Relaxed structures from a DFT study of these cases:
- bis(ethylcyclopentadienyl)ruthenium adsorbed on a full inhibitor layer of trimethoxy(propyl)silane (bound by Si(nPr)(OMe)3 + H* → SiC5H13O2* + CH4O; 1.6 per nm²) on amorphous Ta2O5 with 4.7 OH per nm²
- the reaction O-H* + Ru(EtCp)2 → O-Ru(EtCp)* + EtCpH (Ru(EtCp)2 = bis(ethylcyclopentadienyl)ruthenium) at a full inhibitor layer of trimethoxy(propyl)silane (bound by Si(nPr)(OMe)3 + H* → SiC5H13O2* + CH4O; 1.6 per nm²) on amorphous Ta2O5 with 4.7 OH per nm²
- the reaction O-[C5H13O2Si]* + Ru(EtCp)2 → O-Ru(EtCp)* + [C5H13O2Si]EtCp (Ru(EtCp)2 = bis(ethylcyclopentadienyl)ruthenium) at a full inhibitor layer of trimethoxy(propyl)silane (bound by Si(nPr)(OMe)3 + H* → SiC5H13O2* + CH4O; 1.6 per nm²) on amorphous Ta2O5 with 4.7 OH per nm²
- bis(ethylcyclopentadienyl)ruthenium adsorbed on a full inhibitor layer of trimethoxy(propyl)silane (bound by Si(nPr)(OMe)3 + H* → SiC5H13O2* + CH4O; 1.6 per nm²), less one molecule per cell, on amorphous Ta2O5 with 4.7 OH per nm²
- the reaction O-H* + Ru(EtCp)2 → O-Ru(EtCp)* + EtCpH (Ru(EtCp)2 = bis(ethylcyclopentadienyl)ruthenium) at a full inhibitor layer of trimethoxy(propyl)silane (bound by Si(nPr)(OMe)3 + H* → SiC5H13O2* + CH4O; 1.6 per nm²), less one molecule per cell, on amorphous Ta2O5 with 4.7 OH per nm²
- the reaction O-[C5H13O2Si]* + Ru(EtCp)2 → O-Ru(EtCp)* + [C5H13O2Si]EtCp (Ru(EtCp)2 = bis(ethylcyclopentadienyl)ruthenium) at a full inhibitor layer of trimethoxy(propyl)silane (bound by Si(nPr)(OMe)3 + H* → SiC5H13O2* + CH4O; 1.6 per nm²), less one molecule per cell, on amorphous Ta2O5 with 4.7 OH per nm²

They can include metastable forms and reference structures, such as a clean host or a free molecule. Learned potentials proposed many of the starting structures, and made any amorphous part.

A slab (C24H54O70RuSi2Ta24), relaxed in r2SCAN+rVV10 with the first 49 atoms held:
175
Lattice="11.1278 0 0 -0.443 11.4116 0 0 0 30" pbc="T T F"
H 3.724 9.519 6
H 2.882 7.387 6.176
O 2.842 9.295 6.318
O 2.924 6.495 6.567
H 0.595 9.244 6.573
H 1.854 0.684 7.546
O 0.745 9.534 7.479
H 6.773 5.905 7.679
O 9.882 7.999 7.74
O 7.698 6.181 7.752
O 4.599 10.291 7.785
O 2.536 0.328 8.125
O 4.84 5.154 8.054
Ta 2.679 9.712 8.248
Ta 3.183 6.081 8.387
O 7.596 0.341 8.471
O 9.711 10.951 8.577
H 5.228 4.593 8.747
O 1.61 5.16 8.701
O 10.525 2.332 8.774
O 10.202 5.142 8.752
Ta 9.133 6.652 8.841
O 3.209 7.957 8.753
Ta 5.841 0.005 9.033
O 1.934 2.64 8.963
Ta 10.502 9.309 9.037
O 4.866 1.625 9.154
Ta 9.224 1.087 9.33
Ta 0.371 3.85 9.551
O 7.918 2.576 9.663
O 1.227 9.525 9.707
Ta 3.028 1.444 9.814
O 8.508 8.423 9.819
O 3.427 10.754 9.916
O -0.254 7.551 10.129
O 3.652 5.793 10.381
O 8.093 5.995 10.474
O 5.946 4.169 10.618
O 5.814 10.594 10.649
Ta 7.89 4.029 10.814
O 9.86 3.814 10.904
O 9.649 0.663 11.041
O 5.704 8.032 10.97
O 10.435 9.963 11.014
O 1.763 1.004 11.234
O 3.557 2.826 11.165
O 1.224 3.877 11.188
Ta 7.494 7.897 11.373
O 2.809 8.551 11.393
Ta 4.322 4.608 11.557
Ta 0.803 8.416 11.564
Ta 4.371 9.515 11.602
Ta -0.202 11.401 12.21
O 1.274 6.793 12.494
O 7.697 9.403 12.473
O 3.786 11.196 12.531
O -0.044 2.02 12.559
O 8.001 3.515 12.583
Ta 1.949 2.713 12.71
O 10.215 8.093 12.713
O 1.005 9.981 12.714
Ta 10.04 3.602 12.949
O 5.385 5.459 12.911
O 2.917 4.618 12.97
O 9.955 5.44 12.983
O 7.689 6.827 13.004
O 4.806 8.976 13.351
O 3.571 2.305 13.69
O 9.725 11.088 13.685
O 1.648 0.875 13.753
O 0.762 3.924 13.782
Ta 3.504 0.396 14.097
Ta 1.729 5.807 14.095
Ta 9.639 7.027 14.091
O 7.229 0.008 14.198
Ta 8.198 10.181 14.164
Ta 6.501 5.917 14.344
O 3.003 7.134 14.525
O 9.406 3.178 14.735
O 0.127 6.641 14.948
O 8.668 8.5 14.977
O 2.933 10.073 15.01
O 8.366 5.697 15.146
Ta 4.067 8.565 15.146
O 5.635 7.192 15.269
O 4.878 0.811 15.44
O 6.336 4.332 15.397
H 0.493 2.383 15.651
O 2.1 4.939 15.814
H 0.086 11.285 15.76
Ta 8.124 3.799 15.93
O 5.645 9.707 15.922
Ta 6.602 0.387 16.046
O 8.095 10.846 16.143
O 7.403 2.085 16.32
H 2.579 1.229 16.497
H 6.072 9.186 16.626
C 0.786 2.439 16.701
C 0.422 11.331 16.797
H 4.299 3.931 16.871
H 8.431 10.347 16.895
O 3.679 8.193 17.026
H 1.021 10.44 16.996
C 1.63 1.212 17.057
Si 1.518 4.106 17.076
H 10.978 2.37 17.27
H 10.669 11.31 17.441
H 7.573 6.931 17.492
O 8.842 4.273 17.583
H 6.04 6.053 17.645
H 1.205 6.81 17.573
H 9.809 4.503 17.716
O 0.259 4.953 17.761
H 10.575 6.844 17.804
O 6.374 0.086 17.895
C 4.027 3.63 17.886
H 3.027 10.785 17.91
H 4.148 2.546 17.978
H 1.931 1.264 18.109
C 0.371 6.342 18.099
C 6.693 6.791 18.121
O 2.693 4.015 18.217
O 6.042 8.054 18.271
H 9.633 9.462 18.346
H 5.527 10.781 18.43
H 8.728 1.121 18.451
Si 4.412 8.209 18.472
H 4.709 4.11 18.594
H 7.97 9.828 18.842
C 3.188 10.545 18.963
H 3.44 6.053 19.148
H 7.008 6.412 19.095
O 4.359 9.735 19.113
C 9.47 0.953 19.219
H 0.511 6.437 19.178
C 9.001 9.746 19.204
H 2.302 10.036 19.355
H 3.787 0.054 19.525
C 3.651 7.007 19.644
C 9.444 11.083 19.714
H 5.931 1.52 19.777
H 10.082 3.03 19.784
H 8.753 7.681 19.811
C 10.185 1.966 19.929
H 2.661 7.42 19.886
C 9.074 8.63 20.24
H 6.368 3.073 20.46
H 3.872 2.687 20.593
H 10.093 8.496 20.609
C 5.967 2.086 20.712
H 5.372 6.272 20.724
C 10.428 11.324 20.729
C 11.049 1.322 20.864
C 4.428 6.78 20.947
H 8.435 8.861 21.093
Ru 8.964 0.805 21.318
C 4.562 2.228 21.305
H -0.19 10.569 21.307
H 6.06 10.648 21.288
H 4.701 7.742 21.394
H 0.595 1.813 21.55
H 3.33 5.001 21.506
H 4.162 1.25 21.585
C 6.896 1.407 21.666
C 3.633 5.953 21.948
C 6.577 11.405 21.864
H 4.579 2.843 22.207
H 2.724 6.48 22.251
C 7.738 2.043 22.632
H 7.864 3.11 22.743
H 4.212 5.74 22.849
C 7.494 11.177 22.936
H 7.792 10.216 23.327
C 8.382 1.036 23.412
H 9.076 1.204 24.221

A slab (C24H54O70RuSi2Ta24), relaxed in r2SCAN+rVV10 with the first 49 atoms held:
175
Lattice="11.1278 0 0 -0.443 11.4116 0 0 0 30" pbc="T T F"
H 3.724 9.519 6
H 2.882 7.387 6.176
O 2.842 9.295 6.318
O 2.924 6.495 6.567
H 0.595 9.244 6.573
H 1.854 0.684 7.546
O 0.745 9.534 7.479
H 6.773 5.905 7.679
O 9.882 7.999 7.74
O 7.698 6.181 7.752
O 4.599 10.291 7.785
O 2.536 0.328 8.125
O 4.84 5.154 8.054
Ta 2.679 9.712 8.248
Ta 3.183 6.081 8.387
O 7.596 0.341 8.471
O 9.711 10.951 8.577
H 5.228 4.593 8.747
O 1.61 5.16 8.701
O 10.525 2.332 8.774
O 10.202 5.142 8.752
Ta 9.133 6.652 8.841
O 3.209 7.957 8.753
Ta 5.841 0.005 9.033
O 1.934 2.64 8.963
Ta 10.502 9.309 9.037
O 4.866 1.625 9.154
Ta 9.224 1.087 9.33
Ta 0.371 3.85 9.551
O 7.918 2.576 9.663
O 1.227 9.525 9.707
Ta 3.028 1.444 9.814
O 8.508 8.423 9.819
O 3.427 10.754 9.916
O -0.254 7.551 10.129
O 3.652 5.793 10.381
O 8.093 5.995 10.474
O 5.946 4.169 10.618
O 5.814 10.594 10.649
Ta 7.89 4.029 10.814
O 9.86 3.814 10.904
O 9.649 0.663 11.041
O 5.704 8.032 10.97
O 10.435 9.963 11.014
O 1.763 1.004 11.234
O 3.557 2.826 11.165
O 1.224 3.877 11.188
Ta 7.494 7.897 11.373
O 2.809 8.551 11.393
Ta 4.322 4.609 11.557
Ta 0.803 8.418 11.563
Ta 4.372 9.512 11.602
Ta -0.203 11.4 12.212
O 1.274 6.796 12.497
O 7.691 9.404 12.477
O 3.789 11.192 12.531
O -0.041 2.017 12.557
O 8.003 3.522 12.584
Ta 1.952 2.711 12.711
O 10.212 8.093 12.707
O 1.006 9.982 12.715
Ta 10.046 3.603 12.944
O 5.383 5.466 12.906
O 2.916 4.617 12.972
O 9.967 5.441 12.983
O 7.689 6.827 13
O 4.807 8.968 13.351
O 3.577 2.3 13.685
O 9.726 11.083 13.688
O 1.65 0.874 13.76
O 0.766 3.918 13.785
Ta 3.508 0.392 14.097
Ta 1.726 5.808 14.095
Ta 9.639 7.029 14.09
O 7.245 0.027 14.209
Ta 8.195 10.181 14.166
Ta 6.501 5.914 14.341
O 3.004 7.128 14.534
O 9.407 3.165 14.724
O 0.126 6.653 14.948
O 8.669 8.499 14.978
O 2.936 10.068 15.014
O 8.367 5.693 15.131
Ta 4.074 8.561 15.148
O 5.64 7.183 15.276
O 4.882 0.81 15.44
O 6.339 4.322 15.382
H 0.421 2.397 15.726
O 2.067 4.946 15.823
H 0.097 11.28 15.806
Ta 8.127 3.794 15.916
O 5.661 9.706 15.904
Ta 6.603 0.387 16.059
O 8.095 10.828 16.161
O 7.418 2.081 16.334
H 2.543 1.262 16.513
H 6.079 9.187 16.617
C 0.75 2.459 16.766
C 0.409 11.349 16.85
H 8.401 10.284 16.894
H 4.323 4.65 17.041
O 3.714 8.189 17.032
C 1.61 1.237 17.099
Si 1.502 4.129 17.099
H 1.006 10.464 17.081
H 10.959 2.397 17.366
H 4.274 2.913 17.386
H 7.65 7.023 17.392
O 8.858 4.295 17.549
H 10.634 11.332 17.464
H 1.152 6.853 17.569
H 9.818 4.535 17.71
C 4.071 3.906 17.801
O 0.254 4.978 17.801
H 6.236 6.04 17.823
O 6.341 0.089 17.897
H 10.548 6.85 17.959
H 1.942 1.292 18.141
C 6.862 6.882 18.133
H 3.053 10.854 18.061
O 2.706 4.031 18.204
C 0.375 6.361 18.159
O 6.11 8.095 18.228
Si 4.479 8.178 18.463
H 9.868 9.328 18.492
H 5.514 10.795 18.46
H 4.697 4.047 18.683
H 7.565 2.459 18.891
H 8.205 11.185 18.898
H 3.414 6.05 19.068
H 7.313 6.647 19.099
O 4.39 9.689 19.137
C 3.177 10.442 19.065
H 0.61 6.439 19.222
H 2.308 9.821 19.305
H 8.521 8.773 19.502
C 9.375 9.452 19.462
H 10.21 0.169 19.595
C 3.755 6.934 19.613
C 8.916 10.897 19.678
H 5.164 1.714 19.82
H 3.242 11.253 19.789
C 7.173 2.687 19.87
H 2.832 7.406 19.983
H 9.817 3.45 20.104
H 9.075 5.025 20.232
H 10.083 9.145 20.234
C 5.898 2.281 20.37
H 5.463 5.921 20.474
C 9.197 4.069 20.759
C 4.612 6.518 20.816
H 6.282 10.083 20.769
C 7.854 3.42 20.895
C 8.268 11.095 21.011
H 3.391 4.814 21.344
H 5.034 7.402 21.307
C 6.975 10.617 21.404
Ru 7.462 1.376 21.575
C 5.78 2.758 21.711
C 3.806 5.705 21.821
H 10.912 4.713 21.914
C 6.983 3.459 22.034
C 9.288 0.332 22.15
C 9.911 4.311 22.082
H 10.267 0.789 22.176
H 2.973 6.293 22.216
H 4.932 2.62 22.363
H 10.004 3.381 22.646
H 9.368 5.026 22.703
H 4.422 5.381 22.661
C 6.758 10.978 22.769
H 7.198 3.935 22.978
C 8.357 0.267 23.231
H 5.876 10.758 23.35
H 8.504 0.664 24.223

A slab (C24H54O70RuSi2Ta24), relaxed in r2SCAN+rVV10 with the first 49 atoms held:
175
Lattice="11.1278 0 0 -0.443 11.4116 0 0 0 30" pbc="T T F"
H 3.724 9.519 6
H 2.882 7.387 6.176
O 2.842 9.295 6.318
O 2.924 6.495 6.567
H 0.595 9.244 6.573
H 1.854 0.684 7.546
O 0.745 9.534 7.479
H 6.773 5.905 7.679
O 9.882 7.999 7.74
O 7.698 6.181 7.752
O 4.599 10.291 7.785
O 2.536 0.328 8.125
O 4.84 5.154 8.054
Ta 2.679 9.712 8.248
Ta 3.183 6.081 8.387
O 7.596 0.341 8.471
O 9.711 10.951 8.577
H 5.228 4.593 8.747
O 1.61 5.16 8.701
O 10.525 2.332 8.774
O 10.202 5.142 8.752
Ta 9.133 6.652 8.841
O 3.209 7.957 8.753
Ta 5.841 0.005 9.033
O 1.934 2.64 8.963
Ta 10.502 9.309 9.037
O 4.866 1.625 9.154
Ta 9.224 1.087 9.33
Ta 0.371 3.85 9.551
O 7.918 2.576 9.663
O 1.227 9.525 9.707
Ta 3.028 1.444 9.814
O 8.508 8.423 9.819
O 3.427 10.754 9.916
O -0.254 7.551 10.129
O 3.652 5.793 10.381
O 8.093 5.995 10.474
O 5.946 4.169 10.618
O 5.814 10.594 10.649
Ta 7.89 4.029 10.814
O 9.86 3.814 10.904
O 9.649 0.663 11.041
O 5.704 8.032 10.97
O 10.435 9.963 11.014
O 1.763 1.004 11.234
O 3.557 2.826 11.165
O 1.224 3.877 11.188
Ta 7.494 7.897 11.373
O 2.809 8.551 11.393
Ta 4.322 4.608 11.557
Ta 0.803 8.416 11.564
Ta 4.371 9.515 11.601
Ta -0.202 11.401 12.21
O 1.274 6.794 12.496
O 7.697 9.403 12.472
O 3.786 11.196 12.53
O -0.045 2.02 12.558
O 8.001 3.516 12.583
Ta 1.949 2.713 12.711
O 10.216 8.093 12.713
O 1.005 9.982 12.715
Ta 10.04 3.602 12.949
O 5.385 5.458 12.911
O 2.916 4.618 12.97
O 9.956 5.44 12.984
O 7.69 6.827 13.004
O 4.807 8.975 13.35
O 3.573 2.304 13.688
O 9.725 11.087 13.684
O 1.648 0.876 13.754
O 0.762 3.923 13.783
Ta 3.504 0.396 14.097
Ta 1.729 5.806 14.096
Ta 9.639 7.028 14.091
O 7.228 0.008 14.198
Ta 8.198 10.181 14.164
Ta 6.501 5.917 14.344
O 3.004 7.133 14.525
O 9.403 3.178 14.734
O 0.127 6.643 14.948
O 8.669 8.5 14.976
O 2.932 10.071 15.006
O 8.366 5.696 15.145
Ta 4.068 8.564 15.145
O 5.636 7.191 15.27
O 4.879 0.809 15.441
O 6.336 4.331 15.396
H 0.47 2.388 15.668
O 2.095 4.939 15.818
H 0.106 11.278 15.766
Ta 8.123 3.798 15.931
O 5.649 9.705 15.919
Ta 6.603 0.386 16.046
O 8.099 10.85 16.142
O 7.405 2.084 16.321
H 2.571 1.249 16.508
H 6.074 9.185 16.625
C 0.772 2.446 16.716
C 0.425 11.336 16.808
H 4.293 3.954 16.879
H 8.439 10.357 16.897
O 3.679 8.194 17.024
H 1.027 10.451 17.025
C 1.623 1.223 17.07
Si 1.51 4.113 17.083
H 10.97 2.377 17.295
H 10.662 11.316 17.437
H 7.573 6.928 17.499
O 8.84 4.276 17.584
H 1.212 6.819 17.573
H 9.805 4.514 17.718
H 6.041 6.048 17.65
O 0.254 4.969 17.765
H 10.58 6.864 17.789
O 6.374 0.082 17.894
C 4.022 3.645 17.892
H 3.093 10.871 17.921
H 4.151 2.562 17.978
H 1.922 1.277 18.123
C 0.37 6.359 18.096
C 6.692 6.786 18.127
O 2.685 4.02 18.223
O 6.039 8.049 18.276
H 9.633 9.482 18.353
H 5.528 10.78 18.433
H 8.686 1.13 18.457
Si 4.409 8.207 18.471
H 4.699 4.126 18.604
H 7.963 9.84 18.833
C 3.187 10.542 18.958
H 3.411 6.061 19.143
H 7.006 6.409 19.102
O 4.359 9.734 19.111
C 9.43 0.97 19.223
H 0.502 6.46 19.175
C 8.991 9.764 19.204
H 2.284 9.992 19.242
H 3.734 0 19.607
C 3.636 7.01 19.641
C 9.421 11.104 19.716
H 5.893 1.523 19.795
H 10.024 3.054 19.785
H 8.765 7.695 19.809
C 10.135 1.99 19.933
H 2.652 7.438 19.882
C 9.057 8.651 20.243
H 6.345 3.072 20.477
H 3.847 2.706 20.613
H 10.068 8.537 20.639
C 5.937 2.088 20.73
H 5.334 6.229 20.725
C 10.406 11.356 20.728
C 11.009 1.356 20.865
C 4.407 6.769 20.944
H 8.392 8.874 21.079
Ru 8.934 0.813 21.324
C 4.534 2.242 21.325
H -0.194 10.607 21.299
H 6.035 10.645 21.282
H 4.71 7.724 21.386
H 0.555 1.855 21.545
H 3.257 5.027 21.517
H 4.125 1.269 21.607
C 6.866 1.402 21.679
C 6.553 11.397 21.862
C 3.585 5.974 21.951
H 4.557 2.858 22.226
H 2.691 6.531 22.243
C 7.704 2.031 22.654
H 7.818 3.097 22.782
H 4.155 5.755 22.856
C 7.469 11.162 22.932
H 7.765 10.199 23.318
C 8.352 1.018 23.422
H 9.037 1.179 24.239

A slab (C10H36O70Si2Ta24), relaxed in r2SCAN+rVV10 with the first 49 atoms held:
142
Lattice="11.1278 0 0 -0.443 11.4116 0 0 0 30" pbc="T T F"
H 3.724 9.519 6
H 2.882 7.387 6.176
O 2.842 9.295 6.318
O 2.924 6.495 6.567
H 0.595 9.244 6.573
H 1.854 0.684 7.546
O 0.745 9.534 7.479
H 6.773 5.905 7.679
O 9.882 7.999 7.74
O 7.698 6.181 7.752
O 4.599 10.291 7.785
O 2.536 0.328 8.125
O 4.84 5.154 8.054
Ta 2.679 9.712 8.248
Ta 3.183 6.081 8.387
O 7.596 0.341 8.471
O 9.711 10.951 8.577
H 5.228 4.593 8.747
O 1.61 5.16 8.701
O 10.525 2.332 8.774
O 10.202 5.142 8.752
Ta 9.133 6.652 8.841
O 3.209 7.957 8.753
Ta 5.841 0.005 9.033
O 1.934 2.64 8.963
Ta 10.502 9.309 9.037
O 4.866 1.625 9.154
Ta 9.224 1.087 9.33
Ta 0.371 3.85 9.551
O 7.918 2.576 9.663
O 1.227 9.525 9.707
Ta 3.028 1.444 9.814
O 8.508 8.423 9.819
O 3.427 10.754 9.916
O -0.254 7.551 10.129
O 3.652 5.793 10.381
O 8.093 5.995 10.474
O 5.946 4.169 10.618
O 5.814 10.594 10.649
Ta 7.89 4.029 10.814
O 9.86 3.814 10.904
O 9.649 0.663 11.041
O 5.704 8.032 10.97
O 10.435 9.963 11.014
O 1.763 1.004 11.234
O 3.557 2.826 11.165
O 1.224 3.877 11.188
Ta 7.494 7.897 11.373
O 2.809 8.551 11.393
Ta 4.322 4.607 11.557
Ta 0.804 8.416 11.564
Ta 4.371 9.515 11.599
Ta -0.203 11.4 12.212
O 1.278 6.794 12.498
O 7.692 9.404 12.476
O 3.788 11.195 12.529
O -0.045 2.018 12.56
O 8.002 3.519 12.583
Ta 1.948 2.712 12.712
O 10.218 8.093 12.712
O 1.007 9.982 12.713
Ta 10.041 3.603 12.948
O 5.384 5.458 12.91
O 2.916 4.618 12.97
O 9.96 5.442 12.981
O 7.691 6.829 13.003
O 4.807 8.974 13.347
O 3.573 2.303 13.687
O 9.726 11.081 13.687
O 1.647 0.875 13.76
O 0.763 3.921 13.784
Ta 3.507 0.396 14.096
Ta 1.732 5.807 14.097
Ta 9.641 7.028 14.091
O 7.25 0.037 14.205
Ta 8.192 10.184 14.165
Ta 6.502 5.916 14.342
O 3.002 7.134 14.538
O 9.406 3.18 14.733
O 0.129 6.638 14.948
O 8.671 8.5 14.977
O 2.931 10.072 15.01
O 8.368 5.7 15.141
Ta 4.074 8.569 15.142
O 5.639 7.189 15.27
O 4.881 0.811 15.439
O 6.341 4.335 15.4
H 0.404 2.386 15.717
O 2.103 4.924 15.813
Ta 8.129 3.803 15.933
O 5.666 9.714 15.888
H -0.043 11.285 15.873
Ta 6.605 0.396 16.057
O 8.098 10.839 16.156
O 7.412 2.091 16.323
H 2.504 1.213 16.46
H 6.079 9.199 16.609
C 0.747 2.448 16.751
H 4.35 4.036 16.914
H 8.395 10.301 16.895
C 0.369 11.333 16.883
O 3.718 8.209 17.027
H 0.989 10.446 17.034
C 1.593 1.216 17.08
Si 1.522 4.11 17.085
H 7.618 7.065 17.278
H 10.964 2.402 17.365
O 8.851 4.296 17.578
H 1.271 6.817 17.555
H 10.661 11.297 17.588
H 9.81 4.535 17.728
H 4.133 2.52 17.817
O 0.286 4.983 17.776
H 10.647 6.891 17.818
O 6.357 0.091 17.895
C 4.04 3.609 17.871
H 6.281 6.076 17.895
H 3.034 10.774 17.976
H 1.964 1.283 18.107
C 0.436 6.371 18.1
C 6.906 6.952 18.096
O 2.707 3.99 18.21
O 6.129 8.147 18.192
Si 4.5 8.203 18.448
H 5.532 10.792 18.452
H 4.708 3.97 18.658
H 3.618 5.992 19.001
H 7.451 6.792 19.028
C 3.186 10.473 19.014
O 4.383 9.703 19.136
H 0.6 6.472 19.175
H 2.315 9.905 19.353
C 3.832 6.903 19.569
H 3.296 11.361 19.636
H 2.843 7.267 19.882
H 5.632 6.169 20.515
C 4.662 6.576 20.815
H 3.737 4.651 21.175
H 4.877 7.493 21.373
C 3.955 5.573 21.719
H 3.003 5.974 22.074
H 4.56 5.32 22.592

A slab (C10H36O70Si2Ta24), relaxed in r2SCAN+rVV10 with the first 49 atoms held:
142
Lattice="11.1278 0 0 -0.443 11.4116 0 0 0 30" pbc="T T F"
H 3.724 9.519 6
H 2.882 7.387 6.176
O 2.842 9.295 6.318
O 2.924 6.495 6.567
H 0.595 9.244 6.573
H 1.854 0.684 7.546
O 0.745 9.534 7.479
H 6.773 5.905 7.679
O 9.882 7.999 7.74
O 7.698 6.181 7.752
O 4.599 10.291 7.785
O 2.536 0.328 8.125
O 4.84 5.154 8.054
Ta 2.679 9.712 8.248
Ta 3.183 6.081 8.387
O 7.596 0.341 8.471
O 9.711 10.951 8.577
H 5.228 4.593 8.747
O 1.61 5.16 8.701
O 10.525 2.332 8.774
O 10.202 5.142 8.752
Ta 9.133 6.652 8.841
O 3.209 7.957 8.753
Ta 5.841 0.005 9.033
O 1.934 2.64 8.963
Ta 10.502 9.309 9.037
O 4.866 1.625 9.154
Ta 9.224 1.087 9.33
Ta 0.371 3.85 9.551
O 7.918 2.576 9.663
O 1.227 9.525 9.707
Ta 3.028 1.444 9.814
O 8.508 8.423 9.819
O 3.427 10.754 9.916
O -0.254 7.551 10.129
O 3.652 5.793 10.381
O 8.093 5.995 10.474
O 5.946 4.169 10.618
O 5.814 10.594 10.649
Ta 7.89 4.029 10.814
O 9.86 3.814 10.904
O 9.649 0.663 11.041
O 5.704 8.032 10.97
O 10.435 9.963 11.014
O 1.763 1.004 11.234
O 3.557 2.826 11.165
O 1.224 3.877 11.188
Ta 7.494 7.897 11.373
O 2.809 8.551 11.393
Ta 4.322 4.607 11.557
Ta 0.803 8.416 11.563
Ta 4.371 9.515 11.599
Ta -0.203 11.4 12.212
O 1.277 6.794 12.498
O 7.691 9.404 12.476
O 3.788 11.196 12.528
O -0.045 2.018 12.56
O 8.002 3.519 12.583
Ta 1.948 2.712 12.712
O 10.217 8.093 12.711
O 1.007 9.982 12.713
Ta 10.041 3.603 12.948
O 5.385 5.457 12.911
O 2.915 4.618 12.969
O 9.959 5.442 12.981
O 7.691 6.828 13.002
O 4.808 8.975 13.347
O 3.573 2.304 13.686
O 9.725 11.081 13.687
O 1.647 0.875 13.76
O 0.762 3.921 13.784
Ta 3.507 0.396 14.096
Ta 1.732 5.807 14.097
Ta 9.641 7.028 14.09
O 7.248 0.036 14.206
Ta 8.191 10.184 14.165
Ta 6.503 5.916 14.343
O 3.001 7.136 14.536
O 9.405 3.18 14.733
O 0.128 6.638 14.948
O 8.672 8.501 14.977
O 2.931 10.073 15.011
O 8.369 5.7 15.14
Ta 4.074 8.57 15.142
O 5.64 7.191 15.268
O 4.882 0.813 15.436
O 6.343 4.335 15.402
H 0.407 2.386 15.716
O 2.106 4.923 15.81
Ta 8.131 3.803 15.934
O 5.664 9.716 15.89
H -0.051 11.284 15.881
Ta 6.605 0.397 16.058
O 8.095 10.839 16.157
O 7.414 2.092 16.326
H 2.5 1.203 16.468
H 6.078 9.2 16.61
C 0.749 2.449 16.751
H 4.321 3.896 16.852
H 8.394 10.302 16.896
C 0.355 11.335 16.893
O 3.719 8.205 17.027
C 1.588 1.213 17.085
Si 1.529 4.108 17.084
H 0.967 10.445 17.054
H 7.63 7.077 17.287
H 10.965 2.41 17.363
O 8.858 4.297 17.578
H 1.289 6.813 17.56
H 10.643 11.312 17.593
H 9.816 4.535 17.729
O 0.298 4.984 17.78
H 10.663 6.894 17.797
O 6.352 0.093 17.897
H 4.132 2.48 17.913
C 4.042 3.569 17.857
H 6.287 6.084 17.88
H 3.043 10.783 17.969
H 1.957 1.282 18.114
C 0.446 6.373 18.097
C 6.91 6.958 18.096
O 2.72 3.983 18.202
O 6.131 8.152 18.191
Si 4.501 8.202 18.448
H 5.528 10.794 18.452
H 4.737 4.006 18.579
H 3.659 5.977 19.006
H 7.443 6.792 19.033
C 3.179 10.468 19.006
O 4.378 9.701 19.136
H 0.595 6.481 19.173
H 2.305 9.892 19.322
C 3.843 6.898 19.569
H 3.275 11.348 19.642
H 2.84 7.241 19.862
H 5.65 6.232 20.552
C 4.66 6.605 20.831
H 3.806 4.647 21.188
H 4.832 7.532 21.388
C 3.973 5.582 21.728
H 2.998 5.948 22.056
H 4.567 5.362 22.617
